Relaxed surfaces of CuAl3Zn2O8 (R-3m)

Miller indices refer to the conventional cell with roughly a = 5.7 Å, c = 14.1 Å. A slab's termination, or an adsorbate's site, needn't be the most stable one. Unless it was free, the lattice is the bulk crystal's, which may come from another functional.

A (01-12) slab (18 Al, 6 Cu, 48 O and 12 Zn atoms), relaxed in r2SCAN with the first 28 atoms held:
84
Lattice="5.7224 0 0 0 11.5409 0 0 0 25.4293" pbc="T T F"
O 1.297 1.401 11.133
O 4.425 1.401 11.133
O 1.297 7.172 11.133
O 4.425 7.172 11.133
Al 0 2.789 11.265
Cu 0 5.675 11.265
Al 0 8.56 11.265
Cu 0 11.445 11.265
O 1.297 4.178 11.397
O 4.425 4.178 11.397
O 1.297 9.948 11.397
O 4.425 9.948 11.397
Zn 2.861 1.312 12.297
Zn 2.861 7.082 12.297
O 0 2.928 13.183
O 0 5.464 13.239
O 0 8.698 13.183
O 0 11.235 13.239
Al 1.431 4.208 13.297
Al 4.292 4.208 13.297
Al 1.431 9.979 13.297
Al 4.292 9.979 13.297
O 2.861 2.952 13.354
O 2.861 5.489 13.41
O 2.861 8.723 13.354
O 2.861 11.259 13.41
Zn 0 1.334 14.296
Zn 0 7.104 14.296
O 1.674 4.286 7.131
O 4.048 4.286 7.131
O 1.674 10.057 7.131
O 4.048 10.057 7.131
O 1.661 1.381 7.347
O 4.062 1.381 7.347
Cu 2.861 2.835 7.27
O 1.661 7.151 7.347
O 4.062 7.151 7.347
Cu 2.861 8.605 7.27
Al 2.861 5.669 7.387
Al 2.861 11.44 7.387
Zn 0 4.176 8.066
Zn 0 9.946 8.066
O 2.861 0.101 9.225
Al 1.403 1.367 9.221
Al 4.319 1.367 9.221
O 2.861 5.872 9.225
Al 1.403 7.137 9.221
Al 4.319 7.137 9.221
O 0 0.089 9.26
O 2.861 2.612 9.275
O 0 2.652 9.35
O 0 5.859 9.26
O 0 8.422 9.35
O 2.861 8.382 9.275
Zn 2.861 4.274 10.267
Zn 2.861 10.044 10.267
Cu 2.861 2.743 15.346
O 1.56 4.255 15.268
O 4.163 4.255 15.268
Al 2.861 5.635 15.292
Cu 2.861 8.513 15.346
O 1.56 10.025 15.268
O 4.163 10.025 15.268
Al 2.861 11.406 15.292
O 1.579 1.237 15.536
O 4.143 1.237 15.536
O 1.579 7.007 15.536
O 4.143 7.007 15.536
Zn 0 4.159 16.481
Zn 0 9.929 16.481
Al 1.341 1.211 17.346
Al 4.381 1.211 17.346
O 2.861 5.664 17.327
Al 1.341 6.981 17.346
Al 4.381 6.981 17.346
O 2.861 11.435 17.327
O 0 2.478 17.511
O 0 8.249 17.511
O 0 0.011 17.64
O 0 5.781 17.64
Zn 2.861 3.927 17.753
Zn 2.861 9.697 17.753
O 2.861 2.156 18.015
O 2.861 7.927 18.015

A (11-23) slab (30 Al, 10 Cu, 80 O and 20 Zn atoms), relaxed in r2SCAN:
140
Lattice="9.9114 0 0 3.3038 11.0579 0 0 0 27.4009" pbc="T T F"
O 5.247 10.687 7.13
Al 3.383 0.28 7.784
O 6.165 4.404 7.988
O 4.873 1.267 8.053
O 10.182 1.545 8.135
O 11.753 6.971 8.138
O 7.71 9.907 8.143
O 12.496 9.762 8.335
O 10.876 4.29 8.418
Al 4.114 10.849 8.5
Zn 8.501 1.973 8.748
Zn 10.079 7.557 8.748
Cu 3.28 8.049 8.704
Cu 1.685 2.599 8.761
Zn 5.06 3.096 8.8
Al 2.406 5.406 8.919
Al 9.008 10.911 8.907
Al 7.374 5.052 8.961
O 3.941 6.376 9.149
O 2.411 0.913 9.232
Zn 6.565 8.868 9.185
O 8.866 6.121 9.254
O 7.33 0.614 9.358
O 3.141 3.684 9.374
O 4.721 9.097 9.413
O 9.905 9.288 9.512
O 8.315 3.657 9.617
Al 11.603 10.085 9.98
Al 9.937 4.518 10.06
O 3.3 10.976 10.481
O 6.713 5.486 10.595
O 11.514 5.461 10.592
O 8.381 11.041 10.632
O 12.385 8.597 10.731
O 5.855 2.878 10.788
O 10.78 3.061 10.774
Zn 4.858 6.169 10.846
O 7.49 8.397 10.798
Zn 3.252 0.656 10.975
Cu 8.209 6.619 11.231
Al 4.062 9.386 11.222
Cu 6.592 1.105 11.264
Al 2.446 3.836 11.284
Al 7.419 3.825 11.332
Al 9.086 9.399 11.272
Zn 9.938 1.525 11.55
Zn 11.564 7.132 11.603
O 8.969 4.881 11.681
O 10.639 10.398 11.67
O 4.028 4.702 11.87
O 9.719 7.728 11.896
O 4.934 7.795 11.939
O 5.679 10.216 11.86
O 8.104 2.184 11.956
O 3.295 2.284 11.976
Al 4.943 3.124 12.438
Al 6.576 8.645 12.458
O 6.604 3.948 13.011
O 7.496 7.061 13.028
O 8.245 9.485 12.976
O 3.462 9.565 13.046
O 5.853 1.537 13.05
O 1.815 4.031 13.076
O 0.906 1.388 13.295
O 2.542 6.911 13.299
Zn 9.92 4.648 13.386
Zn 11.565 10.189 13.376
Al 2.483 2.375 13.727
Al 7.439 2.36 13.723
Cu 3.304 5.135 13.7
Al 4.125 7.896 13.674
Al 9.08 7.911 13.678
Cu 4.956 10.664 13.7
Zn 4.954 0.082 14.024
Zn 6.599 5.623 14.015
O 4.065 3.36 14.102
O 5.701 8.883 14.106
O 4.792 6.24 14.325
O 3.145 0.706 14.355
O 8.274 0.786 14.425
O 9.023 3.21 14.373
O 9.915 6.322 14.39
O 10.666 8.734 14.351
Al 9.943 1.626 14.943
Al 11.576 7.147 14.963
O 3.313 7.987 15.424
O 8.415 8.087 15.445
O 0.929 0.055 15.541
O 1.674 2.475 15.462
O 6.8 2.543 15.505
O 2.579 5.569 15.531
O 7.55 5.39 15.72
O 9.184 10.931 15.73
Zn 4.955 3.139 15.797
Zn 6.581 8.746 15.851
Al 7.433 0.872 16.129
Al 4.162 6.435 16.117
Al 9.1 6.446 16.069
Cu 9.927 9.166 16.137
Al 2.546 0.885 16.178
Cu 8.31 3.652 16.17
Zn 3.355 9.615 16.426
O 9.029 1.874 16.603
Zn 1.749 4.101 16.555
O 5.739 7.21 16.627
O 10.664 7.393 16.613
O 4.134 1.673 16.669
O 5.005 4.81 16.809
O 9.806 4.785 16.806
O 11.442 10.288 16.769
O 6.612 10.353 16.92
Al 6.582 5.753 17.34
Al 4.916 0.185 17.421
O 8.204 6.614 17.783
O 6.614 0.983 17.889
O 1.886 1.174 17.988
O 3.467 6.587 18.027
O 9.189 9.657 18.043
O 7.653 4.15 18.147
Zn 9.954 1.403 18.216
O 4.197 9.358 18.169
O 2.667 3.895 18.252
Al 9.145 5.219 18.44
Al 4.202 4.865 18.482
Al 10.815 10.418 18.494
Zn 11.459 7.175 18.601
Cu 4.923 7.671 18.64
Cu 3.328 2.222 18.697
Zn 6.44 2.714 18.653
Zn 8.018 8.298 18.653
Al 5.797 10.48 18.901
O 5.643 5.981 18.983
O 4.024 0.509 19.066
O 8.809 0.364 19.258
O 4.766 3.3 19.263
O 6.337 8.726 19.266
O 11.646 9.004 19.348
O 10.354 5.867 19.413
Al 3.224 9.991 19.617
O 4.664 10.642 20.271

A (01-12) slab (18 Al, 6 Cu, 48 O and 12 Zn atoms), relaxed in r2SCAN with the first 30 atoms held:
84
Lattice="5.7224 0 0 0 11.5409 0 0 0 26.3292" pbc="T T F"
Zn 2.861 4.267 11.133
Zn 2.861 10.038 11.133
O 1.297 1.401 12.033
O 4.425 1.401 12.033
O 1.297 7.172 12.033
O 4.425 7.172 12.033
Al 0 2.789 12.165
Cu 0 5.675 12.165
Al 0 8.56 12.165
Cu 0 11.445 12.165
O 1.297 4.178 12.297
O 4.425 4.178 12.297
O 1.297 9.948 12.297
O 4.425 9.948 12.297
Zn 2.861 1.312 13.197
Zn 2.861 7.082 13.197
O 0 2.928 14.083
O 0 5.464 14.139
O 0 8.698 14.083
O 0 11.235 14.139
Al 1.431 4.208 14.196
Al 4.292 4.208 14.196
Al 1.431 9.979 14.196
Al 4.292 9.979 14.196
O 2.861 2.952 14.254
O 2.861 5.489 14.31
O 2.861 8.723 14.254
O 2.861 11.259 14.31
Zn 0 1.334 15.196
Zn 0 7.104 15.196
Zn 0 0.505 7.779
O 1.668 4.336 7.919
O 4.055 4.336 7.919
O 1.599 10.178 7.898
O 4.124 10.178 7.898
Cu 2.861 2.929 7.969
Cu 2.861 8.624 7.988
O 1.645 1.366 8.118
O 4.077 1.366 8.118
Al 2.861 5.719 8.233
O 1.671 7.195 8.184
O 4.051 7.195 8.184
Al 2.861 11.428 8.267
Zn 0 4.268 8.978
Zn 0 9.792 8.973
O 0 0.17 10.006
O 2.861 0.125 10.065
O 0 5.905 10.116
O 2.861 5.869 10.064
Al 1.453 7.183 10.125
Al 4.269 7.183 10.125
Al 1.455 1.447 10.162
Al 4.267 1.447 10.162
O 2.861 2.615 10.159
O 0 2.687 10.212
O 0 8.419 10.25
O 2.861 8.388 10.207
O 1.575 4.24 16.141
O 4.147 4.24 16.141
O 1.542 10.012 16.105
O 4.181 10.012 16.105
Cu 2.861 2.73 16.188
Al 2.861 5.652 16.167
O 1.581 1.274 16.299
O 4.141 1.274 16.299
O 1.582 6.994 16.302
O 4.141 6.994 16.302
Cu 2.861 8.543 16.259
Al 2.861 11.357 16.271
Zn 0 4.175 17.42
Zn 0 9.956 17.445
O 2.861 0.066 18.108
Al 1.374 1.193 18.148
Al 4.348 1.193 18.148
Al 1.359 7.129 18.124
Al 4.363 7.129 18.124
O 2.861 5.821 18.244
O 2.861 8.208 18.234
O 0 2.475 18.336
O 0 8.282 18.335
O 0 0.061 18.405
O 0 5.866 18.389
O 2.861 2.382 18.539
Zn 2.861 4.127 18.726

A (01-15) slab (30 Al, 10 Cu, 80 O and 20 Zn atoms), relaxed in r2SCAN with the first 50 atoms held:
140
Lattice="5.7224 0 0 0 19.0371 0 0 0 26.4559" pbc="T T F"
O 1.564 1.166 11.05
O 4.159 1.166 11.05
O 1.297 10.685 11.05
O 4.425 10.685 11.05
Al 0 9.373 11.523
Al 2.861 18.892 11.523
O 1.297 8.062 11.996
O 4.425 8.062 11.996
O 1.564 17.58 11.996
O 4.159 17.58 11.996
O 2.861 3.116 12.167
O 0 12.635 12.167
O 0 3.211 12.311
O 2.861 12.73 12.311
Zn 2.861 5.051 12.422
Zn 0 14.569 12.422
Al 1.431 2.005 12.755
Al 4.292 2.005 12.755
Cu 0 6.764 12.755
Al 1.431 11.523 12.755
Al 4.292 11.523 12.755
Cu 2.861 16.283 12.755
Zn 2.861 8.478 13.087
Zn 0 17.996 13.087
O 2.861 0.799 13.199
O 0 10.317 13.199
O 0 0.894 13.343
O 2.861 10.412 13.343
O 1.297 5.467 13.513
O 4.425 5.467 13.513
O 1.564 14.985 13.513
O 4.159 14.985 13.513
Al 0 4.155 13.986
Al 2.861 13.674 13.986
O 1.297 2.843 14.46
O 4.425 2.843 14.46
O 1.564 12.362 14.46
O 4.159 12.362 14.46
O 0 7.416 14.63
O 2.861 16.935 14.63
O 2.861 7.511 14.774
O 0 17.03 14.774
Zn 0 9.351 14.886
Zn 2.861 18.87 14.886
Cu 0 1.546 15.218
Al 1.431 6.305 15.218
Al 4.292 6.305 15.218
Cu 2.861 11.064 15.218
Al 1.431 15.824 15.218
Al 4.292 15.824 15.218
O 4.186 8.624 6.97
O 1.325 18.143 6.97
O 0.012 3.925 7.168
O 2.873 13.444 7.168
O 2.878 4.035 7.45
O 0.016 13.553 7.45
Zn 0.06 5.69 7.731
Zn 2.921 15.208 7.731
Cu 3.012 7.639 7.815
Cu 0.151 17.158 7.815
Al 1.402 2.996 7.936
Al 4.345 2.981 7.942
Al 1.484 12.5 7.942
Al 4.264 12.514 7.936
Zn 5.268 9.452 8.228
Zn 2.407 18.971 8.228
O 0.019 1.799 8.278
O 2.859 1.762 8.324
O 2.88 11.317 8.278
O 5.72 11.281 8.324
O 1.62 6.447 8.509
O 4.482 15.965 8.509
O 4.227 6.312 8.625
O 1.365 15.83 8.625
Al 2.879 5.056 9.036
Al 0.017 14.575 9.036
O 1.567 3.799 9.6
O 4.163 3.762 9.616
O 1.302 13.28 9.616
O 4.428 13.318 9.6
O 2.886 8.362 9.701
O 0.025 17.88 9.701
O 5.721 8.448 9.824
O 2.859 17.967 9.824
Zn 5.699 0.796 9.91
Zn 2.838 10.314 9.91
Cu 2.861 2.456 10.312
Al 4.294 7.218 10.316
Al 1.45 7.254 10.273
Cu 0 11.974 10.312
Al 1.433 16.737 10.316
Al 4.311 16.773 10.273
Zn 0.004 4.204 10.684
O 2.855 6.032 10.718
Zn 2.866 13.723 10.684
O 5.716 15.551 10.718
O 0.021 6.136 10.861
O 2.882 15.654 10.861
Zn 2.862 3.304 15.523
Zn 0.001 12.822 15.523
O 5.705 5.116 15.67
O 2.858 5.204 15.673
O 2.844 14.634 15.67
O 5.719 14.723 15.673
O 4.438 0.228 15.896
O 1.577 9.747 15.896
O 1.316 0.272 15.983
O 4.177 9.79 15.983
Al 2.899 8.506 16.49
Al 0.038 18.024 16.49
O 4.127 7.108 17.009
O 1.587 7.16 16.962
O 1.266 16.626 17.009
O 4.448 16.678 16.962
O 5.681 2.259 17.125
O 2.82 11.778 17.125
O 2.967 2.347 17.227
O 0.106 11.866 17.227
Zn 5.515 4.219 17.427
Zn 2.654 13.738 17.427
Al 4.27 1.015 17.545
Al 1.408 10.534 17.545
Cu 2.785 5.94 17.758
Zn 5.717 7.834 17.796
Cu 5.647 15.459 17.758
Zn 2.855 17.352 17.796
Al 1.37 1.104 17.924
Al 4.231 10.623 17.924
O 2.811 9.467 18.095
O 5.672 18.985 18.095
O 2.879 0.094 18.271
O 1.444 4.84 18.331
O 0.017 9.612 18.271
O 4.305 14.359 18.331
O 3.907 4.639 18.493
O 1.046 14.158 18.493
Al 2.532 3.472 18.588
Al 5.393 12.99 18.588
O 1.574 2.243 19.334
O 4.435 11.761 19.334

A (02-21) slab (18 Al, 6 Cu, 48 O and 12 Zn atoms, net moment 1.2 μB), relaxed in r2SCAN with the first 34 atoms held:
84
Lattice="5.7224 0 0 2.8612 9.6053 0 0 0 28.7856" pbc="T T F"
Cu 5.722 5.229 11.438
O 5.722 1.928 12.014
O 4.425 6.641 11.952
O 7.02 6.641 11.952
O 2.861 1.878 12.179
Zn 5.722 0.013 12.349
Al 1.431 3.041 12.659
Al 4.292 3.041 12.659
Al 5.722 7.843 12.659
Zn 2.861 6.068 12.969
O 5.722 4.203 13.138
O 2.861 4.153 13.303
O 4.425 9.045 13.365
O 7.02 9.045 13.365
Cu 2.861 0.852 13.879
O 1.564 2.265 14.393
O 4.159 2.265 14.393
O 5.722 7.157 14.455
O 2.861 7.107 14.62
Zn 5.722 5.242 14.79
Al 2.861 3.467 15.099
Al 4.292 8.269 15.099
Al 7.153 8.269 15.099
Zn 5.722 1.691 15.409
O 5.722 9.432 15.579
O 2.861 9.382 15.744
O 1.564 4.669 15.806
O 4.159 4.669 15.806
Cu 2.861 6.081 16.32
O 4.159 7.493 16.834
O 7.286 7.493 16.834
O 2.861 2.78 16.896
O 5.722 2.73 17.061
Zn 2.861 0.866 17.23
O 4.003 6.006 6.927
O 2.882 1.095 7.185
O 5.751 1.142 7.308
Zn 5.792 8.905 7.615
Al 1.502 2.114 7.882
Al 4.264 2.095 7.876
Al 3.069 7.005 7.924
O 2.887 3.306 8.142
Zn 5.147 5.128 8.075
O 7.29 7.935 8.252
O 5.712 3.349 8.388
O 4.221 8.256 8.516
Cu 0.022 0.037 8.97
O 4.448 1.395 9.57
O 1.329 1.474 9.593
O 2.895 6.264 9.596
O 5.699 6.221 9.705
Zn 2.831 4.281 9.811
Al 5.727 2.632 10.241
Al 7.151 7.352 10.187
Al 4.304 7.428 10.266
Zn 2.875 0.834 10.571
O 2.827 8.556 10.651
O 5.743 8.513 10.829
O 1.297 3.832 10.928
O 4.414 3.817 10.912
Al 1.42 3.907 17.531
Al 4.276 3.893 17.522
Al 2.887 8.676 17.56
Zn 5.733 6.964 17.873
O 2.841 5.056 18.037
O 5.688 5.021 18.123
O 4.461 0.325 18.17
O 1.319 0.275 18.262
Cu 5.754 1.685 18.787
O 4.428 3.104 19.28
O 1.271 3.165 19.334
O 2.823 7.988 19.33
O 5.835 7.987 19.556
Zn 2.749 6.073 19.83
Al 5.649 4.401 19.87
Al 7.159 9.257 19.873
Zn 2.847 2.378 20.09
Al 4.292 9.145 20.12
O 5.712 0.653 20.462
O 2.898 0.597 20.56
O 6.78 5.56 20.65
O 4.313 5.284 20.731
Cu 5.435 6.76 20.969
O 4.316 7.967 21.536

A (01-12) slab (36 Al, 12 Cu, 96 O and 24 Zn atoms, net moment 2 μB), relaxed in r2SCAN:
168
Lattice="5.7224 0 0 0 23.0819 0 0 0 26.5557" pbc="T T F"
O 0 22.827 7.034
O 0 14.619 7.139
O 0 16.999 7.124
O 0 20.411 7.154
O 2.861 20.518 7.231
O 2.861 14.622 7.262
O 2.861 22.754 7.283
Al 1.402 15.84 7.358
Al 4.32 15.84 7.358
O 2.861 17.046 7.36
Al 1.332 21.605 7.352
Al 4.39 21.605 7.352
Zn 0 18.684 7.986
Zn 0 1.089 8.319
Zn 0 13.214 8.32
Zn 0 6.218 8.778
O 1.543 4.534 8.888
O 4.179 4.534 8.888
Cu 2.861 3.008 9.016
Cu 2.861 8.65 9.035
O 1.653 10.038 9.023
O 4.07 10.038 9.023
Al 2.861 0.018 9.22
O 1.642 7.187 9.184
O 4.08 7.187 9.184
Cu 2.861 14.328 9.204
O 1.578 15.836 9.222
O 4.145 15.836 9.222
Al 2.861 17.294 9.203
Cu 2.861 20.165 9.231
O 1.558 21.72 9.186
O 4.165 21.72 9.186
O 1.591 1.47 9.284
O 4.132 1.47 9.284
Al 2.861 5.71 9.292
O 1.575 12.746 9.327
O 4.148 12.746 9.327
O 1.552 18.678 9.346
O 4.171 18.678 9.346
Al 2.861 11.358 9.376
Zn 0 4.117 10.107
Zn 0 9.978 10.081
Zn 0 15.79 10.338
Zn 0 21.578 10.345
O 0 5.978 10.913
O 2.861 0.174 11.117
O 2.861 5.861 11.111
Al 1.458 1.469 11.236
Al 4.264 1.469 11.236
Al 1.436 7.179 11.197
Al 4.287 7.179 11.197
O 2.861 11.574 11.205
O 2.861 14.088 11.201
O 2.861 17.429 11.156
Al 1.433 18.694 11.249
Al 4.29 18.694 11.249
O 2.861 19.963 11.199
O 0 0.218 11.267
O 2.861 2.69 11.278
O 2.861 8.32 11.323
O 0 8.436 11.336
O 0 11.582 11.289
Al 1.43 12.855 11.273
Al 4.293 12.855 11.273
O 0 17.45 11.325
O 0 2.725 11.361
O 0 14.122 11.354
O 0 19.975 11.385
Zn 2.861 15.785 12.207
Zn 2.861 21.628 12.223
Zn 2.861 4.293 12.292
Zn 2.861 9.969 12.292
O 1.285 1.462 13.134
O 4.438 1.462 13.134
O 1.242 7.057 13.111
O 4.481 7.057 13.111
O 1.29 12.888 13.167
O 4.433 12.888 13.167
O 1.296 18.738 13.169
O 4.426 18.738 13.169
Al 0 2.813 13.301
Cu 0 5.675 13.278
Al 0 8.536 13.255
Cu 0 11.382 13.29
Al 0 14.304 13.278
Cu 0 17.216 13.278
Al 0 20.127 13.278
Cu 0 23.049 13.266
O 1.242 4.292 13.445
O 4.481 4.292 13.445
O 1.285 9.887 13.422
O 4.438 9.887 13.422
O 1.296 15.693 13.386
O 4.426 15.693 13.386
O 1.29 21.543 13.389
O 4.433 21.543 13.389
Zn 2.861 1.38 14.264
Zn 2.861 7.057 14.264
Zn 2.861 12.803 14.333
Zn 2.861 18.646 14.349
O 0 2.913 15.219
O 2.861 3.029 15.232
O 0 8.624 15.194
O 0 14.457 15.17
O 0 16.981 15.23
O 0 20.309 15.201
O 2.861 8.659 15.278
Al 1.458 9.881 15.319
Al 4.264 9.881 15.319
O 0 11.131 15.288
Al 1.433 15.737 15.307
Al 4.29 15.737 15.307
Al 1.43 21.576 15.283
Al 4.293 21.576 15.283
O 0 22.849 15.267
Al 1.436 4.17 15.359
Al 4.287 4.17 15.359
O 2.861 5.489 15.445
O 2.861 11.176 15.439
O 2.861 14.468 15.357
O 2.861 17.002 15.4
O 2.861 20.343 15.355
O 2.861 22.857 15.351
O 0 5.371 15.643
Zn 0 12.853 16.211
Zn 0 18.641 16.218
Zn 0 7.232 16.449
Zn 0 1.372 16.475
O 1.552 15.753 17.21
O 4.171 15.753 17.21
O 1.575 21.686 17.229
O 4.148 21.686 17.229
Al 2.861 23.073 17.179
Al 2.861 5.64 17.263
O 1.591 9.88 17.272
O 4.132 9.88 17.272
Al 2.861 11.331 17.335
Cu 2.861 14.266 17.324
O 1.578 18.595 17.334
O 4.145 18.595 17.334
O 1.642 4.162 17.372
O 4.08 4.162 17.372
O 1.558 12.711 17.37
O 4.165 12.711 17.37
Al 2.861 17.137 17.352
Cu 2.861 20.103 17.351
O 1.653 1.311 17.532
O 4.07 1.311 17.532
Cu 2.861 2.699 17.52
Cu 2.861 8.341 17.54
O 1.543 6.815 17.668
O 4.179 6.815 17.668
Zn 0 5.131 17.778
Zn 0 10.26 18.236
Zn 0 21.218 18.235
Zn 0 15.747 18.569
Al 1.332 12.826 19.204
Al 4.39 12.826 19.204
O 2.861 17.385 19.195
Al 1.402 18.591 19.198
Al 4.32 18.591 19.198
O 2.861 11.677 19.272
O 2.861 13.913 19.325
O 2.861 19.81 19.294
O 0 14.02 19.401
O 0 17.432 19.432
O 0 19.812 19.417
O 0 11.604 19.521
